Relaxed structures: Fm-3m SrSe(100) on F-43m BeSe(110)

6 cells of SrSe(100) on 6 of BeSe(110), with [011] along [1-1-1]; the film is strained by +1.0% and −4.8% in the plane and +0.7% along its normal. The learned potential PET-MAD placed the film on the substrate, for up to three pairs of terminations. DFT then relaxed up to 6 Å on each side of the interface, with the rest of the substrate held and the rest of the film rigid, and the same atoms of each slab alone.

The interface (60 Be, 96 Se and 36 Sr atoms), relaxed in r2SCAN+rVV10:
192
Lattice="7.291 5.1555 0 -7.291 10.311 0 0 0 50.4" pbc="T T F"
Se 0.002 1.208 7.478
Se -3.643 6.363 7.478
Se 0.002 6.363 7.478
Se 3.648 6.363 7.478
Se -3.643 11.519 7.478
Se 0.002 11.519 7.478
Be 1.825 2.209 8.026
Be -1.821 7.365 8.026
Be 1.825 7.365 8.026
Be 5.47 7.365 8.026
Be -1.821 12.52 8.026
Be 1.825 12.52 8.026
Be 0.003 0.011 9.356
Se -1.821 3.871 9.418
Se 1.824 3.871 9.418
Se 5.47 3.871 9.418
Be -3.643 5.167 9.356
Be 0.003 5.167 9.356
Be 3.648 5.167 9.356
Se -5.467 9.027 9.418
Se -1.821 9.027 9.418
Se 1.824 9.027 9.418
Be -3.643 10.322 9.356
Be 0.003 10.322 9.356
Se 0.001 1.28 11.226
Be 1.824 2.573 11.247
Se -3.645 6.436 11.226
Se 0.001 6.436 11.226
Se 3.646 6.436 11.226
Be -1.821 7.729 11.247
Be 1.824 7.729 11.247
Be 5.47 7.729 11.247
Se -3.645 11.591 11.226
Se 0.001 11.591 11.226
Be -1.821 12.884 11.247
Be 1.824 12.884 11.247
Be 0 0 13.047
Se -1.823 3.867 13.047
Se 1.823 3.867 13.047
Se 5.468 3.867 13.047
Be -3.646 5.155 13.047
Be 0 5.155 13.047
Be 3.646 5.155 13.047
Se -5.468 9.022 13.047
Se -1.823 9.022 13.047
Se 1.823 9.022 13.047
Be -3.646 10.311 13.047
Be 0 10.311 13.047
Se 0 1.289 14.87
Be -1.823 2.578 14.87
Be 1.823 2.578 14.87
Se -3.646 6.444 14.87
Se 0 6.444 14.87
Se 3.646 6.444 14.87
Be -5.468 7.733 14.87
Be -1.823 7.733 14.87
Be 1.823 7.733 14.87
Se -3.646 11.6 14.87
Se 0 11.6 14.87
Be -1.823 12.889 14.87
Be 0 0 16.692
Se -1.823 3.867 16.692
Se 1.823 3.867 16.692
Se 5.468 3.867 16.692
Be -3.646 5.155 16.692
Be 0 5.155 16.692
Be 3.646 5.155 16.692
Se -5.468 9.022 16.692
Se -1.823 9.022 16.692
Se 1.823 9.022 16.692
Be -3.646 10.311 16.692
Be 0 10.311 16.692
Se 0 1.289 18.515
Be -1.823 2.578 18.515
Be 1.823 2.578 18.515
Se -3.646 6.444 18.515
Se 0 6.444 18.515
Se 3.646 6.444 18.515
Be -5.468 7.733 18.515
Be -1.823 7.733 18.515
Be 1.823 7.733 18.515
Se -3.646 11.6 18.515
Se 0 11.6 18.515
Be -1.823 12.889 18.515
Se -1.817 3.857 20.347
Se 1.827 3.854 20.33
Be 0.004 5.146 20.307
Be 3.655 5.138 20.296
Be -3.64 5.158 20.32
Se -5.465 9.02 20.34
Se -1.833 9.02 20.339
Se 1.822 9.027 20.318
Be -0.013 10.31 20.31
Se -1.823 14.155 20.347
Be -0.001 15.456 20.32
Be -3.649 10.328 20.385
Se -0.01 6.466 22.118
Se 3.655 6.475 22.101
Be 1.817 7.73 22.136
Se -0.001 11.614 22.135
Se 0.018 1.29 22.171
Be -1.804 2.573 22.199
Be 1.88 2.575 22.181
Se -3.643 6.46 22.159
Be -5.463 7.747 22.188
Be -1.83 7.787 22.217
Be -1.878 12.854 22.203
Se -3.657 11.557 22.267
Be 3.644 4.847 23.48
Be 0.023 4.861 23.542
Be 0.009 9.935 23.479
Be 0.001 15.071 23.539
Be 3.628 9.972 23.556
Se 1.843 3.827 24.02
Se 1.821 8.889 24.012
Se -1.804 3.84 24.075
Se -5.48 8.906 24.059
Se -1.803 8.997 24.066
Se -1.859 14.125 24.051
Be -3.675 10.26 24.226
Se -3.831 10.978 26.392
Sr 4.05 3.647 27.132
Sr 0.36 1.06 27.244
Se 4.625 6.61 27.205
Sr -4.491 7.915 27.159
Sr -0.801 10.472 27.223
Sr -2.029 4.466 27.337
Sr 1.595 7.09 27.265
Se 2.234 10.117 27.317
Se 0.987 4.059 27.407
Se -1.44 7.459 27.36
Se -0.214 13.498 27.363
Se 4.03 3.581 30.341
Sr 4.639 6.605 30.346
Se 0.422 1.041 30.351
Sr 1 4.069 30.411
Se -2.053 4.454 30.436
Se 1.621 7.08 30.402
Sr -1.43 7.469 30.391
Se -4.46 7.963 30.353
Sr 2.212 10.089 30.384
Se -0.86 10.49 30.355
Sr -0.217 13.497 30.377
Sr -3.859 10.926 30.467
Sr 0.391 1.042 33.523
Sr 4.036 3.62 33.523
Se 0.998 4.05 33.523
Sr -2.04 4.479 33.523
Se 4.644 6.627 33.523
Sr 1.606 7.057 33.523
Se -1.432 7.487 33.523
Sr -4.47 7.916 33.523
Se 2.214 10.064 33.523
Sr -0.824 10.494 33.523
Se -3.862 10.924 33.523
Se -0.217 13.501 33.523
Se 0.391 1.042 36.671
Se 4.036 3.62 36.671
Sr 0.998 4.05 36.671
Se -2.04 4.479 36.671
Sr 4.644 6.627 36.671
Se 1.606 7.057 36.671
Sr -1.432 7.487 36.671
Se -4.47 7.916 36.671
Sr 2.214 10.064 36.671
Se -0.824 10.494 36.671
Sr -3.862 10.924 36.671
Sr -0.217 13.501 36.671
Sr 0.396 1.045 39.82
Sr 4.042 3.623 39.82
Se 1.002 4.052 39.794
Sr -2.034 4.482 39.82
Se 4.647 6.63 39.794
Sr 1.612 7.06 39.82
Se -1.429 7.489 39.794
Sr -4.464 7.919 39.82
Se 2.217 10.067 39.794
Sr -0.819 10.497 39.82
Se -3.859 10.926 39.794
Se -0.213 13.504 39.794
Sr 1.002 4.052 42.874
Sr 4.647 6.63 42.874
Sr -1.429 7.489 42.874
Sr 2.217 10.066 42.874
Sr -3.859 10.926 42.874
Sr -0.213 13.504 42.874
Se 0.394 1.045 42.96
Se 4.04 3.623 42.96
Se -2.036 4.482 42.96
Se 1.609 7.06 42.96
Se -4.466 7.919 42.96
Se -0.821 10.497 42.96

The strained slab of Fm-3m SrSe(100) alone (36 Se and 36 Sr atoms), relaxed in r2SCAN+rVV10:
72
Lattice="7.291 5.1555 0 -7.291 10.311 0 0 0 28.8" pbc="T T F"
Se 1.002 4.049 6.538
Se 4.646 6.626 6.538
Se -1.43 7.486 6.538
Se 2.216 10.064 6.538
Se -3.86 10.921 6.541
Se -0.214 13.499 6.54
Sr 0.394 1.042 6.623
Sr 4.039 3.618 6.624
Sr -2.037 4.477 6.622
Sr 1.609 7.055 6.622
Sr -4.468 7.913 6.625
Sr -0.823 10.492 6.623
Se 0.392 1.04 9.702
Se 4.037 3.617 9.703
Sr 1.001 4.047 9.674
Se -2.039 4.478 9.701
Sr 4.646 6.625 9.674
Se 1.608 7.055 9.702
Sr -1.43 7.484 9.674
Se -4.469 7.914 9.704
Sr 2.215 10.062 9.673
Se -0.824 10.491 9.702
Sr -3.861 10.921 9.674
Sr -0.215 13.499 9.674
Sr 0.39 1.039 12.825
Sr 4.035 3.616 12.825
Se 0.997 4.046 12.825
Sr -2.041 4.476 12.825
Se 4.643 6.624 12.825
Sr 1.605 7.053 12.825
Se -1.433 7.483 12.825
Sr -4.471 7.913 12.825
Se 2.213 10.061 12.825
Sr -0.825 10.49 12.825
Se -3.863 10.92 12.825
Se -0.218 13.498 12.825
Se 0.39 1.039 15.973
Se 4.035 3.616 15.973
Sr 0.997 4.046 15.973
Se -2.041 4.476 15.973
Sr 4.643 6.624 15.973
Se 1.605 7.053 15.973
Sr -1.433 7.483 15.973
Se -4.471 7.913 15.973
Sr 2.213 10.061 15.973
Se -0.825 10.49 15.973
Sr -3.863 10.92 15.973
Sr -0.218 13.498 15.973
Sr 0.395 1.042 19.122
Sr 4.041 3.619 19.122
Se 1.001 4.049 19.096
Sr -2.035 4.479 19.122
Se 4.646 6.627 19.096
Sr 1.611 7.056 19.122
Se -1.43 7.486 19.096
Sr -4.465 7.916 19.122
Se 2.216 10.063 19.096
Sr -0.82 10.493 19.122
Se -3.86 10.923 19.096
Se -0.214 13.501 19.096
Sr 1.001 4.048 22.176
Sr 4.646 6.626 22.176
Sr -1.429 7.485 22.176
Sr 2.216 10.063 22.176
Sr -3.86 10.922 22.176
Sr -0.214 13.5 22.176
Se 0.393 1.042 22.262
Se 4.039 3.619 22.262
Se -2.037 4.479 22.262
Se 1.609 7.056 22.262
Se -4.467 7.916 22.262
Se -0.822 10.493 22.262
